Relaxed structures from a DFT study of an O vacancy holding one H in amorphous In-Ga oxide (In:Ga = 3:1)

They can include metastable forms and reference structures, such as a clean host or a free molecule. Learned potentials proposed many of the starting structures, and made any amorphous part.

A periodic cell (Ga18HIn54O107, charge +1), relaxed in r2SCAN:
180
Lattice="13.3577 0 0 0 13.3577 0 0 0 13.3577" pbc="T T T"
O 8.749 2.225 0.011
In 8.536 6.788 0.009
O 1.92 0.123 0.067
In 0.071 4.612 0.165
In 1.107 8.694 0.185
O 11.954 8.444 0.383
O 0.228 10.599 0.378
O 11.755 5.824 0.482
O 8.417 8.799 0.519
O 2.967 9.702 0.616
O 11.866 2.883 0.673
O 6.623 5.908 0.671
O 10.519 11.025 0.887
Ga 11.064 12.843 0.854
In 10.272 4.328 0.954
O 3.703 2.351 1.068
Ga 4.556 8.998 1.278
In 1.582 2.021 1.402
In 0.998 12.182 1.502
O 12.633 0.025 1.609
O 6.63 3.097 1.588
In 6.523 11.924 1.59
O 4.622 12.711 1.587
O 1.407 4.411 1.773
Ga 9.249 9.82 1.752
In 8.232 1.811 1.941
In 2.77 6.035 1.931
O 9.574 6.241 1.884
O 1.188 7.566 1.877
O 10.021 0.41 2.09
O 4.419 7.367 2.114
In 11.577 7.143 2.184
O 5.696 10.065 2.201
Ga 4.987 2.857 2.338
In 11.608 1.829 2.64
O 9.668 3.215 2.585
O 7.393 0.145 2.782
O 2.041 0.302 2.803
In 6.023 6.06 2.799
O 8.141 10.901 2.776
O 4.487 4.583 2.862
O 9.96 8.659 3.013
O 0.22 2.335 3.09
O 0.688 10.886 3.218
H 7.098 7.691 3.298
O 12.12 5.415 3.392
In 0.97 8.816 3.468
In 3.985 13.326 3.473
In 9.311 12.47 3.558
O 5.125 1.668 3.748
In 0.584 4.348 3.759
In 8.804 6.969 3.788
O 10.92 11.201 3.913
O 2.082 5.871 4.011
O 12.422 8.112 3.958
O 7.734 5.219 4.148
In 6.314 10.33 4.152
Ga 12.709 11.482 4.349
O 5.548 12.334 4.517
O 12.8 13.261 4.533
Ga 6.706 0.528 4.586
In 1.235 1.026 4.648
O 10.769 2.079 4.595
O 7.59 2.25 4.746
In 9.222 3.618 4.656
O 2.151 3.064 4.818
O 4.362 9.911 4.795
In 3.573 4.705 4.853
In 10.813 9.314 4.949
O 4.905 6.503 4.96
O 1.908 8.662 5.205
In 12.125 6.314 5.3
O 8.231 12.834 5.259
O 10.22 7.285 5.409
O 3.027 13.326 5.527
In 3.833 8.112 5.711
O 7.53 10.117 5.783
O 13.141 4.53 5.938
O 12.661 10.342 5.859
In 11.633 0.86 5.986
Ga 6.487 2.867 6.105
O 5.018 3.953 6.108
In 3.93 11.402 6.11
O 10.306 4.746 6.18
O 0.324 1.487 6.509
In 6.127 5.764 6.536
O 7.656 7.158 6.536
Ga 8.762 11.546 6.494
O 5.92 1.146 6.574
O 9.995 10.161 6.694
In 1.404 3.287 6.807
O 7.551 4.164 6.947
In 0.894 9.323 6.889
O 10.448 12.75 6.909
O 13.232 7.263 6.991
O 2.481 5.112 7.114
Ga 7.131 8.86 7.074
O 5.288 8.779 7.174
In 9.35 6.24 7.317
O 2.255 10.872 7.28
In 3.82 0.83 7.379
In 11.731 3.893 7.473
Ga 1.507 6.535 7.649
O 2.646 7.977 7.638
O 4.997 12.349 7.628
O 11.152 1.937 7.753
In 11.578 11.09 7.801
O 3.005 2.563 7.949
O 13.224 12.491 8.014
Ga 6.736 0.222 8.056
O 7.912 12.099 8.08
O 8.068 1.563 8.303
O 5.028 6.097 8.29
O 0.154 3.19 8.53
O 10.247 7.65 8.551
Ga 1.497 11.871 8.618
In 9.738 0.426 8.67
In 3.902 4.362 8.665
O 7.78 9.073 8.746
O 13.015 9.626 8.683
In 13.02 1.104 8.774
In 4.42 8.06 8.936
In 7.638 3.567 8.99
In 12.248 7.434 9.009
O 5.566 3.202 9.074
O 11.768 5.252 9.107
O 2.781 13.155 9.083
O 8.842 5.279 9.292
O 0.913 6.476 9.43
O 10.1 11.461 9.418
Ga 8.333 10.678 9.548
In 4.683 11.844 9.672
O 5.895 0.294 9.753
O 11.418 0.331 9.878
O 4.046 9.898 9.875
In 0.43 4.459 10.08
In 8.906 7.752 10.18
O 1.187 11.423 10.398
O 2.541 4.582 10.498
O 6.672 11.064 10.486
Ga 0.068 9.921 10.603
O 0.411 1.315 10.75
In 5.476 2.132 10.847
In 10.375 4.787 10.783
O 4.117 7.201 10.813
O 8.919 0.069 10.93
O 10.437 2.695 10.93
O 12.464 8.294 10.906
O 7.572 2.828 11.002
Ga 10.861 12.33 10.972
O 8.917 9.66 11.066
In 2.012 0.062 11.2
In 2.177 6.717 11.253
O 1.666 8.931 11.523
O 11.939 10.875 11.516
O 3.526 1.703 11.564
Ga 9.019 1.789 11.624
O 12.461 4.197 11.607
O 10.323 6.772 11.587
O 7.316 7.325 11.628
In 7.035 12.8 11.58
O 3.841 12.124 11.702
In 3.524 9.983 11.891
In 12.194 1.982 11.994
O 5.288 4.141 12.041
Ga 12.015 7.152 12.34
In 7.203 9.558 12.259
In 3.214 3.692 12.442
In 5.317 6.514 12.4
O 11.118 0.107 12.511
O 0.521 6.547 12.54
O 6.056 0.945 12.595
O 8.986 4.811 12.723
O 1.255 2.976 12.909
O 5.252 8.859 12.861
In 7.126 3.787 13.023
O 3.275 5.826 13.136
Ga 11.844 10.224 13.228
O 7.355 11.496 13.169
In 4.111 0.435 13.272

A periodic cell (Ga18HIn54O107, charge +1), relaxed in HSE06:
180
Lattice="13.3577 0 0 0 13.3577 0 0 0 13.3577" pbc="T T T"
In 8.536 6.781 0.001
O 1.923 0.123 0.08
In 0.084 4.606 0.145
In 1.128 8.739 0.194
O 11.973 8.441 0.373
O 0.223 10.618 0.39
O 11.781 5.817 0.484
O 8.434 8.788 0.51
O 6.63 5.914 0.648
O 3.004 9.704 0.594
O 11.867 2.88 0.656
Ga 11.061 12.833 0.847
In 10.292 4.336 0.945
O 10.523 11.014 0.886
O 3.718 2.346 1.086
Ga 4.579 8.996 1.279
In 1.61 2.037 1.407
In 0.985 12.205 1.512
O 12.619 0.019 1.618
O 6.652 3.091 1.569
In 6.514 11.915 1.603
O 4.634 12.732 1.596
O 1.403 4.445 1.764
Ga 9.246 9.809 1.753
In 8.254 1.802 1.903
In 2.769 6.056 1.922
O 9.606 6.249 1.861
O 1.232 7.622 1.878
O 10.027 0.399 2.085
O 4.438 7.356 2.094
In 11.594 7.138 2.172
Ga 5.016 2.866 2.329
O 5.67 10.078 2.251
In 11.619 1.825 2.617
O 9.688 3.198 2.553
O 7.409 0.154 2.758
O 2.051 0.316 2.812
In 6.048 6.055 2.767
O 8.138 10.901 2.76
O 4.53 4.59 2.866
O 9.946 8.651 3.02
O 0.229 2.347 3.063
O 0.686 10.89 3.214
H 7.111 7.617 3.274
O 12.145 5.437 3.4
In 3.995 0.003 3.471
In 0.964 8.83 3.484
In 9.317 12.452 3.534
O 5.152 1.678 3.74
In 0.594 4.36 3.744
In 8.845 6.929 3.772
O 12.421 8.118 3.939
O 10.922 11.193 3.905
O 2.097 5.865 3.99
O 7.804 5.183 4.101
In 6.288 10.375 4.192
Ga 12.705 11.482 4.343
O 5.551 12.369 4.502
O 12.819 13.253 4.547
Ga 6.729 0.539 4.552
In 1.231 1.047 4.639
O 10.786 2.07 4.567
In 9.238 3.594 4.626
O 7.603 2.241 4.79
O 2.139 3.092 4.811
In 3.583 4.716 4.831
In 10.81 9.307 4.936
O 4.366 9.943 4.877
O 4.877 6.516 5.012
O 1.907 8.673 5.212
O 8.232 12.804 5.222
In 12.128 6.324 5.3
O 10.231 7.273 5.403
O 3.029 -0.001 5.527
In 3.829 8.133 5.741
O 7.515 10.095 5.792
O 12.658 10.338 5.847
O 13.128 4.549 5.94
In 11.646 0.871 5.973
Ga 6.472 2.878 6.11
O 5.006 3.962 6.087
In 3.862 11.445 6.125
O 10.28 4.71 6.19
O 0.319 1.515 6.478
Ga 8.745 11.538 6.48
O 5.907 1.168 6.619
In 6.064 5.776 6.605
O 7.643 7.115 6.581
O 10.002 10.18 6.662
In 1.398 3.297 6.799
In 0.875 9.326 6.889
O 10.452 12.766 6.889
O 7.488 4.18 6.987
O 13.232 7.271 6.999
Ga 7.141 8.831 7.087
O 2.454 5.109 7.15
O 5.307 8.699 7.209
In 9.318 6.173 7.335
O 2.207 10.886 7.282
In 3.825 0.842 7.394
In 11.737 3.893 7.462
O 2.636 7.99 7.647
O 4.955 12.351 7.633
O 11.167 1.94 7.737
Ga 1.505 6.546 7.666
In 11.57 11.107 7.777
O 2.996 2.566 7.931
O 13.202 12.52 8.022
Ga 6.737 0.236 8.069
O 7.905 12.111 8.059
O 8.078 1.557 8.333
O 4.975 6.074 8.349
O 0.158 3.181 8.532
In 9.746 0.423 8.637
O 10.232 7.582 8.56
Ga 1.469 11.891 8.623
In 3.866 4.34 8.698
O 7.822 9.089 8.737
O 12.984 9.637 8.666
In 12.996 1.117 8.79
In 7.608 3.546 9.001
In 12.237 7.427 9
In 4.395 8.051 8.957
O 5.537 3.202 9.115
O 11.787 5.242 9.096
O 2.761 13.161 9.092
O 8.867 5.192 9.283
O 0.912 6.481 9.443
O 10.098 11.473 9.398
Ga 8.329 10.698 9.54
In 4.673 11.85 9.676
O 5.885 0.288 9.752
O 11.387 0.348 9.874
O 4.067 9.898 9.884
In 0.426 4.469 10.062
In 8.94 7.794 10.196
O 1.16 11.42 10.389
O 2.528 4.585 10.51
O 6.676 11.077 10.477
Ga 0.046 9.924 10.588
O 0.386 1.282 10.769
In 10.389 4.781 10.762
O 4.104 7.224 10.846
O 8.912 0.051 10.95
In 5.468 2.112 10.862
O 12.469 8.288 10.886
O 10.435 2.704 10.956
O 7.554 2.813 11.006
Ga 10.851 12.335 10.962
O 8.916 9.689 11.066
In 2.006 0.062 11.207
In 2.171 6.718 11.267
O 1.665 8.935 11.539
O 11.922 10.867 11.513
O 3.523 1.701 11.581
Ga 9.011 1.782 11.602
O 12.482 4.181 11.594
O 10.349 6.753 11.573
O 7.348 7.334 11.617
In 7.036 12.786 11.588
O 3.815 12.116 11.693
In 3.538 9.971 11.885
In 12.178 1.98 11.995
O 5.293 4.138 12.06
Ga 12.036 7.149 12.333
In 7.218 9.554 12.263
In 3.224 3.698 12.441
In 5.315 6.513 12.405
O 11.133 0.093 12.508
O 0.526 6.538 12.533
O 6.033 0.912 12.58
O 8.99 4.808 12.739
O 1.288 2.986 12.929
O 5.282 8.856 12.868
In 7.138 3.781 13.01
O 3.285 5.82 13.139
Ga 11.849 10.221 13.227
O 7.308 11.48 13.175
In 4.102 0.425 13.276
O 8.73 2.204 13.341

A periodic cell (Ga18In54O108), relaxed in r2SCAN:
180
Lattice="13.3577 0 0 0 13.3577 0 0 0 13.3577" pbc="T T T"
O 1.865 0.202 0.039
O 8.741 2.271 0.013
In 13.337 4.597 0.071
In 1.072 8.687 0.145
In 8.381 6.817 0.195
O 11.919 8.437 0.365
O 0.199 10.606 0.391
O 11.698 5.819 0.462
O 8.435 8.845 0.523
O 11.828 2.878 0.603
O 2.892 9.765 0.566
O 6.481 6.007 0.763
O 10.503 11.008 0.899
Ga 11.04 12.811 0.896
O 3.675 2.442 1.038
In 10.212 4.351 0.957
In 1.544 2.071 1.331
Ga 4.459 9.054 1.259
In 0.987 12.201 1.498
O 12.605 0.018 1.626
O 6.584 3.088 1.565
O 4.603 12.816 1.573
O 1.332 4.359 1.698
In 6.47 11.938 1.673
O 1.124 7.57 1.845
Ga 9.253 9.8 1.808
In 8.192 1.824 1.947
In 2.695 6.035 1.912
O 9.537 6.237 1.981
O 9.984 0.406 2.093
In 11.551 7.15 2.19
O 4.237 7.478 2.16
O 5.559 10.151 2.163
Ga 4.954 2.936 2.36
In 11.557 1.847 2.617
O 9.636 3.221 2.593
O 7.381 0.15 2.807
O 2.029 0.34 2.771
O 8.121 10.877 2.801
O 4.435 4.657 2.858
In 5.887 6.279 2.895
O 0.181 2.324 3.047
O 10.01 8.652 3.035
O 0.705 10.894 3.214
O 12.112 5.427 3.385
In 3.975 0.019 3.477
O 7.037 7.929 3.513
In 1.001 8.815 3.451
In 9.278 12.46 3.574
In 0.543 4.321 3.726
O 5.054 1.751 3.759
In 8.808 6.959 3.941
O 10.925 11.226 3.916
O 2.013 5.843 3.967
O 12.456 8.124 3.952
In 6.415 9.872 4.04
O 7.653 5.238 4.281
Ga 12.723 11.483 4.343
O 5.515 12.342 4.494
Ga 6.699 0.476 4.624
In 1.227 1.042 4.639
O 10.73 2.063 4.58
O 12.817 13.257 4.55
O 7.543 2.227 4.713
In 9.159 3.63 4.692
O 2.111 3.064 4.827
O 4.436 9.849 4.787
In 3.525 4.724 4.866
O 4.846 6.484 4.987
In 10.849 9.322 4.952
O 1.929 8.656 5.192
In 12.178 6.341 5.292
O 8.256 12.866 5.303
O 10.298 7.313 5.48
O 3.008 13.342 5.526
In 3.844 8.119 5.767
O 7.471 10.148 5.834
O 13.142 4.518 5.908
O 12.677 10.351 5.861
In 11.584 0.837 5.957
In 4.07 11.411 6.03
Ga 6.431 2.847 6.07
O 4.981 3.961 6.131
O 10.274 4.733 6.138
In 6.263 5.754 6.412
O 0.28 1.515 6.506
Ga 8.699 11.515 6.502
O 5.907 1.134 6.582
O 7.775 7.15 6.624
O 9.987 10.178 6.679
In 1.375 3.31 6.834
O 7.55 4.075 6.916
In 0.931 9.321 6.882
O 13.253 7.288 6.97
O 10.464 12.75 6.959
O 2.48 5.13 7.061
Ga 7.171 8.841 7.108
O 5.32 8.774 7.201
O 2.308 10.888 7.227
In 3.796 0.826 7.366
In 11.738 3.865 7.403
In 9.525 6.264 7.447
O 5.005 12.36 7.63
O 11.139 1.918 7.749
Ga 1.483 6.513 7.699
O 2.653 7.953 7.656
In 11.577 11.064 7.788
O 2.963 2.557 7.985
O 13.222 12.483 8.036
Ga 6.732 0.236 8.079
O 7.906 12.102 8.111
O 5.119 6.099 8.205
O 8.069 1.559 8.355
In 3.981 4.381 8.518
O 0.129 3.227 8.589
O 10.258 7.841 8.619
Ga 1.52 11.854 8.574
In 9.741 0.422 8.71
In 12.99 1.102 8.689
O 11.398 5.39 8.747
O 13.051 9.661 8.673
O 7.754 9.096 8.803
In 4.448 8.025 8.934
O 5.561 3.158 9.014
In 7.617 3.598 8.974
In 12.256 7.417 9.024
O 2.773 13.164 9.068
O 8.727 5.354 9.335
O 0.829 6.444 9.412
O 10.106 11.527 9.435
Ga 8.323 10.698 9.575
In 4.694 11.827 9.656
O 5.873 0.293 9.767
O 4.045 9.892 9.855
O 11.445 0.424 9.992
In 8.903 7.772 10.242
O 1.193 11.452 10.38
In 0.938 3.506 10.481
O 2.716 4.553 10.47
O 6.655 11.078 10.518
In 10.45 4.8 10.606
Ga 0.077 9.929 10.59
O 0.456 1.402 10.705
In 5.43 2.152 10.806
O 10.264 2.742 10.85
O 4.03 7.198 10.796
O 8.868 0.109 10.944
O 12.45 8.338 10.91
O 7.472 2.894 11.004
Ga 10.866 12.323 10.989
In 2.057 6.654 11.126
O 8.919 9.714 11.104
In 2.03 0.024 11.173
O 12.484 4.059 11.437
O 10.402 6.7 11.464
O 1.631 8.937 11.486
O 11.958 10.896 11.52
O 3.494 1.752 11.551
Ga 8.869 1.838 11.608
In 6.992 12.813 11.613
O 7.298 7.389 11.7
O 3.822 12.141 11.693
In 11.945 1.921 11.88
In 3.486 9.975 11.852
O 5.326 4.258 12.024
Ga 11.996 7.159 12.311
In 7.187 9.598 12.294
In 5.265 6.6 12.403
O 11.073 0.062 12.544
O 0.485 6.545 12.529
O 6.029 1.007 12.572
In 3.36 3.798 12.561
O 1.351 3.137 12.727
O 8.888 4.916 12.808
O 5.197 8.881 12.852
In 7.095 3.847 13.044
O 3.254 5.884 13.158
Ga 11.823 10.218 13.223
O 7.281 11.533 13.216
In 4.093 0.492 13.255

A periodic cell (Ga18HIn54O107, charge -1), relaxed in r2SCAN:
180
Lattice="13.3577 0 0 0 13.3577 0 0 0 13.3577" pbc="T T T"
O 2.229 13.303 0.007
O 8.777 2.227 0.057
In 8.353 6.702 0.074
In 1.027 8.692 0.08
Ga 11.646 10.289 0.051
In 13.351 4.62 0.216
O 0.125 10.534 0.184
O 11.672 5.842 0.547
O 11.664 8.492 0.523
O 6.407 6.054 0.733
O 8.25 8.682 0.686
O 2.771 10.159 0.723
O 11.825 2.974 0.789
In 10.161 4.28 0.874
Ga 11.501 13.151 0.858
O 3.585 2.439 1.021
O 10.671 11.483 1.001
In 1.363 1.591 1.331
Ga 4.333 9.282 1.283
O 13.244 13.339 1.313
In 1.377 11.806 1.376
O 6.505 3.087 1.538
In 6.564 11.906 1.565
O 1.36 4.477 1.737
O 4.927 13.148 1.686
In 2.63 6.116 1.831
O 1.149 7.636 1.797
O 9.437 6.101 1.852
In 8.18 1.934 2.056
O 4.098 7.667 2.122
O 10.466 0.489 2.237
In 11.425 7.114 2.25
Ga 4.814 3.131 2.258
O 5.465 10.288 2.271
Ga 8.27 8.879 2.482
O 7.789 13.341 2.504
O 9.591 3.304 2.655
In 5.702 6.427 2.713
O 2.231 0.249 2.837
O 4.208 4.828 2.761
O 8.027 10.683 2.826
In 11.43 2.218 2.857
In 9.69 11.998 2.944
O 0.144 2.225 3.107
H 6.938 8.243 3.206
O 0.786 10.736 3.185
O 12.065 5.361 3.446
O 9.679 8.146 3.443
In 1.069 8.669 3.518
In 4.202 0.253 3.59
In 0.516 4.247 3.652
O 11.078 10.775 3.846
O 4.951 2.183 3.859
O 12.448 8.075 3.932
O 7.055 5.668 4.028
In 9.135 6.003 4
O 1.678 6.027 4.077
In 6.252 10.413 4.222
Ga 12.782 11.268 4.335
Ga 7.374 0.171 4.371
O 5.838 12.52 4.426
O 7.6 1.994 4.508
O 12.861 13.064 4.53
In 1.244 0.947 4.585
O 2.041 3.166 4.795
In 3.318 4.944 4.804
O 4.311 10.039 4.837
O 10.831 2.233 4.872
O 4.663 6.673 4.86
O 8.832 12.574 4.855
In 10.793 9.063 5.083
In 9.158 3.489 5.221
In 12.585 6.368 5.295
O 1.934 8.741 5.302
O 3.087 0.003 5.513
Ga 6.049 2.707 5.479
O 10.664 7.027 5.81
O 7.532 10.159 5.804
O 4.819 4.069 5.922
In 3.862 8.239 5.874
O 12.67 10.251 5.941
In 11.733 0.735 5.953
In 6.286 5.793 6.041
O 13.004 4.454 6.062
In 3.733 11.424 6.165
O 7.313 3.889 6.43
Ga 8.878 11.513 6.365
O 0.431 1.382 6.486
O 7.812 7.167 6.551
O 5.73 1.3 6.652
O 9.965 10.04 6.743
In 1.345 3.267 6.817
O 10.565 12.631 6.872
In 0.869 9.301 6.993
O 2.42 5.145 7.067
O 0.02 7.298 7.122
Ga 7.215 8.852 7.073
O 9.752 4.318 7.192
O 5.367 8.92 7.212
O 2.198 10.833 7.416
In 3.779 0.814 7.45
In 9.537 6.403 7.49
In 11.692 3.825 7.609
O 4.919 12.332 7.562
O 11.264 1.789 7.728
Ga 1.618 6.576 7.814
O 2.743 8.01 7.764
In 11.542 11.006 7.828
O 7.966 12.378 7.762
Ga 6.787 0.449 7.933
O 3.037 2.622 7.921
O 5.186 6.195 7.862
In 4.24 4.354 8.024
O 13.208 12.403 8.133
O 8.208 1.663 8.198
In 9.74 0.332 8.552
O 0.148 3.148 8.589
In 7.822 3.674 8.64
In 13.008 1.034 8.814
O 10.334 7.793 8.799
O 7.788 9.001 8.794
O 12.921 9.648 8.81
Ga 1.46 11.814 8.77
In 4.599 7.999 8.95
O 5.759 3.409 8.991
O 2.718 13.143 9.104
O 11.784 5.302 9.211
In 12.317 7.483 9.204
O 8.711 5.491 9.439
O 9.999 11.451 9.418
O 0.934 6.519 9.536
O 5.903 0.397 9.615
In 4.846 11.776 9.554
Ga 8.416 10.527 9.662
O 11.348 0.277 9.846
O 4.205 9.845 9.882
In 0.354 4.498 10.105
In 8.81 7.634 10.28
O 6.79 11.179 10.322
O 4.22 6.879 10.639
O 1.199 11.297 10.555
O 0.449 1.206 10.74
In 5.499 2.269 10.673
Ga 13.094 10.153 10.697
O 2.269 4.551 10.846
In 10.316 4.808 10.815
O 10.514 2.735 10.933
O 7.671 2.812 10.872
O 8.957 0.052 11.068
O 12.557 8.427 11.134
Ga 10.71 12.489 11.087
In 2.157 0.123 11.199
O 8.835 9.542 11.211
In 2.244 6.636 11.344
O 3.583 1.757 11.519
In 6.991 12.869 11.5
Ga 9.101 1.827 11.624
O 10.32 6.764 11.645
O 11.646 10.97 11.633
O 4.039 12.191 11.564
O 12.431 4.246 11.686
O 7.18 7.331 11.697
O 2.053 8.706 11.679
In 3.513 10.144 11.838
In 12.36 2.086 12.033
O 5.256 4.087 12.048
In 5.285 6.318 12.32
In 7.118 9.502 12.39
O 11.217 0.375 12.524
O 6.138 1.125 12.467
In 3.085 3.612 12.538
Ga 11.931 7.203 12.492
O 0.446 6.599 12.623
O 8.829 4.796 12.678
In 7.085 3.54 12.913
O 5.078 9.076 12.916
O 1.034 2.77 13.005
O 7.149 11.499 13.055
O 3.285 5.796 13.161
In 4.268 0.591 13.278

A periodic cell (Ga18HIn54O107, charge -1), relaxed in HSE06:
180
Lattice="13.3577 0 0 0 13.3577 0 0 0 13.3577" pbc="T T T"
Ga 11.637 10.267 0.037
O 8.746 2.208 0.052
In 8.309 6.676 0.127
In 1.051 8.691 0.055
In 0.001 4.622 0.203
O 0.116 10.501 0.167
O 11.63 8.476 0.515
O 11.687 5.836 0.557
O 8.231 8.651 0.729
O 2.783 10.178 0.707
O 11.828 2.976 0.779
O 6.371 6.069 0.752
In 10.18 4.282 0.86
Ga 11.53 13.125 0.862
O 3.6 2.454 1.024
O 10.685 11.47 0.995
In 1.356 1.556 1.325
Ga 4.339 9.314 1.292
In 1.381 11.768 1.334
O 13.277 13.299 1.307
O 6.502 3.099 1.53
In 6.565 11.919 1.576
O 1.36 4.528 1.713
O 4.936 13.162 1.687
In 2.636 6.143 1.829
O 1.199 7.687 1.79
O 9.45 6.089 1.855
In 8.166 1.956 2.042
O 4.105 7.691 2.119
O 10.524 0.458 2.251
Ga 4.818 3.151 2.265
In 11.415 7.101 2.252
O 5.451 10.322 2.304
O 7.807 0.008 2.483
Ga 8.261 8.889 2.521
O 9.605 3.283 2.608
In 5.671 6.449 2.723
O 2.251 0.296 2.84
O 4.206 4.843 2.764
O 8.027 10.699 2.823
In 11.423 2.215 2.86
In 9.701 11.992 2.931
O 0.135 2.245 3.084
O 0.787 10.736 3.166
H 6.921 8.286 3.26
O 12.094 5.363 3.452
O 9.668 8.124 3.458
In 1.054 8.675 3.522
In 4.213 0.275 3.59
In 0.539 4.269 3.615
O 11.084 10.765 3.822
O 4.969 2.191 3.854
O 12.447 8.059 3.915
O 7.028 5.727 4.025
In 9.104 5.964 3.975
O 1.702 6.038 4.052
Ga 7.4 0.189 4.348
In 6.238 10.457 4.25
Ga 12.781 11.275 4.31
O 5.858 12.557 4.399
O 7.608 2.004 4.54
O 12.874 13.062 4.536
In 1.237 0.969 4.558
O 2.029 3.205 4.778
In 3.318 4.96 4.806
O 8.832 12.56 4.822
O 10.816 2.227 4.869
O 4.644 6.683 4.891
O 4.318 10.073 4.893
In 10.799 9.066 5.067
In 9.177 3.516 5.252
In 12.561 6.357 5.298
O 1.935 8.779 5.296
O 3.076 0.016 5.498
Ga 6.058 2.703 5.496
O 7.505 10.177 5.828
In 11.756 0.75 5.949
O 4.837 4.079 5.892
O 10.707 7.081 5.857
In 3.859 8.262 5.877
O 12.662 10.251 5.913
In 6.288 5.806 6.041
O 13.008 4.479 6.096
In 3.605 11.436 6.157
Ga 8.86 11.533 6.349
O 0.431 1.413 6.433
O 7.314 3.899 6.463
O 7.821 7.157 6.566
O 5.712 1.31 6.686
O 9.958 10.066 6.705
In 1.345 3.274 6.801
O 10.56 12.654 6.844
In 0.829 9.287 6.975
O 2.432 5.14 7.067
O 0.039 7.294 7.121
Ga 7.23 8.844 7.082
O 9.791 4.343 7.188
O 5.392 8.843 7.217
O 2.12 10.824 7.428
In 3.751 0.798 7.468
In 9.546 6.406 7.476
In 11.712 3.821 7.617
O 4.786 12.298 7.578
O 11.289 1.794 7.725
O 7.966 12.466 7.707
Ga 1.631 6.57 7.81
O 2.766 7.992 7.753
In 11.517 11.018 7.791
O 3.048 2.627 7.865
O 5.224 6.137 7.886
Ga 6.811 0.532 7.96
In 4.263 4.319 7.984
O 13.139 12.428 8.12
O 8.235 1.711 8.26
In 9.75 0.339 8.511
O 0.17 3.128 8.591
In 7.787 3.703 8.664
O 10.334 7.737 8.831
O 7.828 8.984 8.797
O 12.857 9.641 8.777
Ga 1.389 11.837 8.758
In 12.998 1.037 8.854
In 4.61 7.935 8.94
O 5.744 3.388 9.018
O 2.532 13.255 9.052
O 11.811 5.28 9.216
In 12.322 7.465 9.201
O 9.992 11.456 9.4
O 8.72 5.459 9.453
O 0.946 6.499 9.53
In 4.93 11.701 9.526
O 5.897 0.384 9.603
Ga 8.458 10.484 9.69
O 11.304 0.31 9.849
O 4.305 9.779 9.885
In 0.37 4.482 10.095
In 8.814 7.594 10.305
O 6.85 11.2 10.299
O 1.137 11.278 10.517
O 4.23 6.845 10.646
In 5.495 2.24 10.687
Ga 13.033 10.156 10.656
O 0.423 1.191 10.778
In 10.346 4.801 10.799
O 7.649 2.801 10.896
O 2.247 4.544 10.894
O 10.508 2.753 10.993
O 8.96 0.042 11.13
O 12.572 8.42 11.118
Ga 10.709 12.511 11.096
In 2.168 0.132 11.173
O 8.828 9.498 11.236
In 2.253 6.617 11.35
O 3.989 12.151 11.442
O 3.582 1.758 11.532
In 7.006 12.848 11.516
Ga 9.088 1.827 11.627
O 10.356 6.727 11.623
O 11.609 10.962 11.623
O 12.465 4.233 11.68
O 7.19 7.304 11.726
O 2.117 8.674 11.696
In 3.555 10.117 11.806
In 12.36 2.093 12.062
O 5.262 4.068 12.066
In 5.284 6.274 12.318
In 7.139 9.473 12.439
O 11.26 0.362 12.536
O 6.11 1.075 12.454
Ga 11.939 7.199 12.493
In 3.083 3.609 12.56
O 0.449 6.615 12.627
O 8.816 4.799 12.715
In 7.092 3.535 12.91
O 5.1 9.121 12.937
O 1.046 2.761 13.04
O 7.117 11.477 13.066
O 3.295 5.789 13.168
In 4.257 0.621 13.304
O 2.253 13.283 13.346
